Relaxed structures: Fm-3m Pt(111) on Pnma Sr3SiO(100)

11 cells of Pt(111) on 1 of Sr3SiO(100), with [2-31] along [001]; the film is strained by +1.7% and −4.5% in the plane and +1.9% along its normal. The learned potential PET-MAD placed the film on the substrate, for up to three pairs of terminations. DFT then relaxed up to 6 Å on each side of the interface, with the rest of the substrate held and the rest of the film rigid, and the same atoms of each slab alone.

The interface (O14Pt66Si14Sr42), relaxed in r2SCAN+rVV10:
136
Lattice="7.1204 0 0 0 10.0566 0 0 0 51.2" pbc="T T F"
Sr 1.285 0.062 6.538
Sr 1.285 4.967 6.537
Sr 3.932 2.515 7.608
O 3.379 0.053 7.829
O 3.379 4.97 7.827
Sr 3.501 7.544 7.854
Si 0.223 7.542 7.97
Si 0.118 2.514 8.085
Sr 5.576 5.193 9.275
Sr 5.574 9.891 9.277
Sr 2.043 0.248 9.891
Sr 2.043 4.779 9.89
Si 3.635 7.543 11.243
O 7.112 0.012 11.386
Sr 6.735 2.515 11.373
O 7.113 5.014 11.385
Sr 0.329 7.543 11.357
Si 3.574 2.515 11.546
Sr 5.162 5.318 12.962
Sr 5.162 9.767 12.962
Sr 1.602 0.29 13.316
Sr 1.602 4.738 13.316
Si 7.096 7.543 14.799
O 3.56 0 14.916
Sr 3.958 2.514 14.872
O 3.56 5.028 14.916
Si 0.025 2.514 15.033
Sr 3.163 7.543 14.96
Sr 5.519 5.318 16.516
Sr 5.519 9.767 16.516
Sr 1.958 0.29 16.869
Sr 1.958 4.738 16.869
Sr 6.723 2.514 18.425
Si 3.585 7.543 18.352
O 0 0 18.469
O 0 5.028 18.469
Sr 0.398 7.543 18.514
Si 3.535 2.514 18.586
Sr 5.162 5.318 20.069
Sr 5.162 9.767 20.069
Sr 1.602 0.29 20.423
Sr 1.602 4.738 20.423
Si 7.096 7.543 21.906
O 3.56 0 22.023
Sr 3.958 2.514 21.979
O 3.56 5.028 22.023
Si 0.025 2.514 22.14
Sr 3.163 7.543 22.067
Sr 5.519 5.318 23.623
Sr 5.519 9.767 23.623
Sr 1.958 0.29 23.977
Sr 1.958 4.738 23.977
Si 3.583 7.568 25.315
Sr 6.809 2.526 25.45
Sr 0.408 7.506 25.52
O 0.044 0.032 25.584
O 7.11 5.005 25.566
Si 3.579 2.496 25.676
Sr 5.083 5.334 27.119
Sr 5.124 9.66 27.178
Sr 1.863 0.089 27.496
Sr 1.8 5.02 27.971
Si 0.016 7.655 28.653
O 3.852 4.734 29.084
O 3.727 0.091 29.167
Sr 3.55 2.486 30.149
Sr 2.569 8.285 30.478
Sr 5.524 5.696 30.577
Sr 5.862 9.833 30.584
Si 0.367 3.002 31.182
Pt 1.386 1.683 32.786
Pt 5.81 2.648 32.754
Pt 0.683 4.561 32.886
Pt 3.947 0.792 33.025
Pt 0.048 7.252 33.039
Pt 4.588 8.147 32.953
Pt 3.283 3.61 33.053
Pt 2.646 6.332 33.102
Pt 1.99 9.068 33.224
Pt 5.197 5.441 33.335
Pt 6.538 9.955 33.322
Pt 2.889 2.038 35.334
Pt 0.327 2.943 35.272
Pt 5.463 1.177 35.408
Pt 4.856 3.824 35.43
Pt 2.266 4.761 35.381
Pt 6.823 5.665 35.437
Pt 3.579 9.36 35.443
Pt 0.961 0.258 35.479
Pt 4.175 6.638 35.49
Pt 1.607 7.528 35.451
Pt 6.159 8.411 35.477
Pt 2.494 0.532 37.697
Pt 7.021 1.45 37.694
Pt 4.431 2.341 37.694
Pt 1.85 3.25 37.652
Pt 6.39 4.151 37.697
Pt 3.794 5.069 37.73
Pt 1.213 5.984 37.692
Pt 5.744 6.9 37.719
Pt 3.149 7.829 37.723
Pt 0.563 8.741 37.743
Pt 5.091 9.664 37.714
Pt 4.011 0.832 39.977
Pt 1.422 1.746 39.977
Pt 5.953 2.66 39.977
Pt 3.364 3.575 39.977
Pt 0.774 4.489 39.977
Pt 5.305 5.403 39.977
Pt 2.716 6.317 39.977
Pt 0.127 7.232 39.977
Pt 4.658 8.146 39.977
Pt 2.069 9.06 39.977
Pt 6.6 9.974 39.977
Pt 0.997 0.226 42.27
Pt 5.528 1.14 42.27
Pt 2.939 2.054 42.27
Pt 0.35 2.969 42.27
Pt 4.881 3.883 42.27
Pt 2.292 4.797 42.27
Pt 6.823 5.711 42.27
Pt 4.234 6.625 42.27
Pt 1.645 7.54 42.27
Pt 6.176 8.454 42.27
Pt 3.587 9.368 42.27
Pt 2.505 0.542 44.605
Pt 7.036 1.456 44.605
Pt 4.447 2.371 44.605
Pt 1.858 3.285 44.605
Pt 6.389 4.199 44.605
Pt 3.8 5.113 44.605
Pt 1.21 6.028 44.605
Pt 5.742 6.942 44.605
Pt 3.152 7.856 44.605
Pt 0.563 8.77 44.605
Pt 5.094 9.685 44.605

The strained slab of Fm-3m Pt(111) alone (Pt66), relaxed in r2SCAN+rVV10:
66
Lattice="7.1204 0 0 0 10.0566 0 0 0 25.6" pbc="T T F"
Pt 3.99 0.785 7.11
Pt 1.4 1.7 7.11
Pt 5.932 2.614 7.11
Pt 3.343 3.528 7.109
Pt 0.754 4.442 7.11
Pt 5.285 5.356 7.11
Pt 2.695 6.27 7.109
Pt 0.106 7.185 7.11
Pt 4.637 8.099 7.11
Pt 2.048 9.013 7.11
Pt 6.579 9.928 7.11
Pt 0.982 0.195 9.415
Pt 5.514 1.11 9.415
Pt 2.924 2.024 9.415
Pt 0.335 2.938 9.415
Pt 4.866 3.852 9.414
Pt 2.277 4.767 9.414
Pt 6.808 5.681 9.414
Pt 4.219 6.595 9.415
Pt 1.63 7.509 9.415
Pt 6.161 8.424 9.415
Pt 3.572 9.338 9.415
Pt 2.506 0.509 11.68
Pt 7.037 1.423 11.68
Pt 4.447 2.337 11.68
Pt 1.858 3.251 11.68
Pt 6.389 4.166 11.68
Pt 3.8 5.08 11.68
Pt 1.211 5.994 11.68
Pt 5.742 6.908 11.68
Pt 3.153 7.822 11.68
Pt 0.564 8.737 11.68
Pt 5.095 9.651 11.68
Pt 4.038 0.823 13.944
Pt 1.449 1.737 13.944
Pt 5.98 2.651 13.944
Pt 3.391 3.565 13.944
Pt 0.802 4.48 13.944
Pt 5.333 5.394 13.944
Pt 2.744 6.308 13.944
Pt 0.154 7.222 13.944
Pt 4.686 8.137 13.944
Pt 2.096 9.051 13.944
Pt 6.627 9.965 13.944
Pt 1.025 0.217 16.238
Pt 5.556 1.131 16.238
Pt 2.967 2.045 16.238
Pt 0.377 2.959 16.238
Pt 4.909 3.874 16.238
Pt 2.319 4.788 16.238
Pt 6.85 5.702 16.238
Pt 4.261 6.616 16.238
Pt 1.672 7.53 16.238
Pt 6.203 8.445 16.238
Pt 3.614 9.359 16.238
Pt 2.533 0.533 18.572
Pt 7.064 1.447 18.572
Pt 4.474 2.361 18.572
Pt 1.885 3.276 18.572
Pt 6.416 4.19 18.572
Pt 3.827 5.104 18.572
Pt 1.238 6.018 18.572
Pt 5.769 6.933 18.572
Pt 3.18 7.847 18.572
Pt 0.591 8.761 18.572
Pt 5.122 9.675 18.572
